Relaxed point defects in TiLiAlO4 (P4122)

Each is one defect in a periodic cell, named by the atoms that it adds and removes. Nearby atoms may have rearranged, and its site needn't be the most stable one. Unless it was free, the lattice is the bulk crystal's, which may come from another functional.

One O vacancy (Al16Li16O63Ti16), relaxed in r2SCAN:
111
Lattice="5.7506 5.7506 -8.1006 5.7506 -5.7506 -8.1006 -5.7506 -5.7506 -8.1006" pbc="T T T"
Li 4.404 -5.767 -22.272
Al 2.875 -7.154 -20.244
O 4.211 -5.84 -20.16
O 7.311 -2.821 -20.131
Ti 4.288 -4.304 -19.231
O 2.807 -1.549 -18.352
O 8.568 -1.549 -18.365
O 2.812 -7.302 -18.346
O 5.833 -4.22 -18.317
Al 7.148 -2.887 -18.231
O 5.829 -1.555 -18.152
O 2.805 -4.227 -18.09
Ti 4.293 -1.475 -17.219
O 1.544 -8.709 -16.324
O 4.208 -5.682 -16.277
O 1.536 -2.959 -16.324
O 7.291 -2.948 -16.334
Al 2.874 -4.368 -16.199
Li 5.753 -4.424 -16.194
O 1.542 -5.689 -16.107
O 4.213 -2.949 -16.072
O 7.296 0.046 -16.122
O 1.541 0.06 -16.111
Ti 1.474 -7.228 -15.185
Ti 1.466 -1.479 -15.184
Ti 7.22 -1.48 -15.182
O -0.062 -7.314 -14.258
O 2.944 -4.219 -14.304
O -0.071 -1.557 -14.258
O 5.678 -1.546 -14.258
Al -1.39 -8.643 -14.17
Li -1.35 -5.773 -14.174
Li 4.363 -5.722 -14.174
Al -1.393 -2.889 -14.17
Al 4.361 -2.875 -14.176
Li 4.413 -0.013 -14.179
O -0.075 -9.98 -14.083
O 2.994 -7.288 -14.06
O -0.078 -4.225 -14.085
O 5.667 -4.216 -14.087
O 2.947 -1.543 -14.044
O 8.699 -1.548 -14.04
Ti 1.462 -4.299 -13.164
Ti 1.462 1.444 -13.158
Ti 7.226 1.461 -13.16
O -1.534 -8.581 -12.27
O 1.554 -5.846 -12.252
O -1.536 -2.817 -12.278
O 4.217 -2.809 -12.28
Li 0.002 -7.106 -12.152
Al 2.894 -7.15 -12.158
O 1.541 -0.091 -12.231
O 7.294 -0.082 -12.232
O -1.551 -5.839 -12.063
O 4.228 -5.836 -12.08
Li 0 -1.359 -12.146
Al 2.88 -1.4 -12.146
Li 5.75 -1.353 -12.142
O 4.211 -0.075 -12.07
O 1.54 -2.82 -12.025
O 7.289 -2.824 -12.018
O 7.282 2.933 -12.008
Ti -1.47 -4.299 -11.141
Ti 4.298 -4.294 -11.145
Ti 4.291 1.46 -11.137
O 2.805 -1.554 -10.256
O 0.077 -4.235 -10.232
O 5.83 -4.228 -10.208
O 5.824 1.529 -10.204
Li 1.349 -5.77 -10.133
Al 1.393 -2.902 -10.136
Al 7.138 -2.885 -10.12
Li 1.345 -0.015 -10.111
Li 7.087 -0.018 -10.117
Al 7.146 2.858 -10.114
O -2.947 -4.23 -9.993
O 2.821 -4.243 -10.013
O 0.076 -1.561 -10.037
O 5.812 -1.561 -10.024
O 2.814 1.532 -9.998
O 5.828 4.195 -10.027
Ti -1.453 -1.475 -9.099
Ti 4.267 -1.478 -9.089
Ti 4.283 4.269 -9.104
O 1.529 -3.01 -8.263
O -1.537 -5.689 -8.186
O 4.211 -5.697 -8.18
O 4.209 0.071 -8.176
Al -2.877 -4.38 -8.103
Li 0.012 -4.41 -8.108
Al 2.876 -4.382 -8.108
Li 5.747 -4.419 -8.097
Li 5.746 1.328 -8.094
Al 2.868 1.378 -8.098
O -1.532 -2.964 -7.968
O 4.22 -2.975 -7.964
O 1.525 0.085 -8.026
O 4.211 2.793 -7.963
Ti 1.552 -1.496 -7.163
O -2.805 -4.229 -6.202
O 2.945 -4.236 -6.206
O 2.938 1.527 -6.199
Al -1.41 -2.913 -6.083
O -0.058 -4.179 -5.999
O 2.963 -1.565 -5.927
Ti 1.458 1.444 -5.063
O -1.504 -2.801 -4.192
Al 2.87 -1.409 -4.054
O 1.521 -0.103 -4.146
Li -0.01 -1.357 -3.929
Li 1.353 -0.012 -2.01
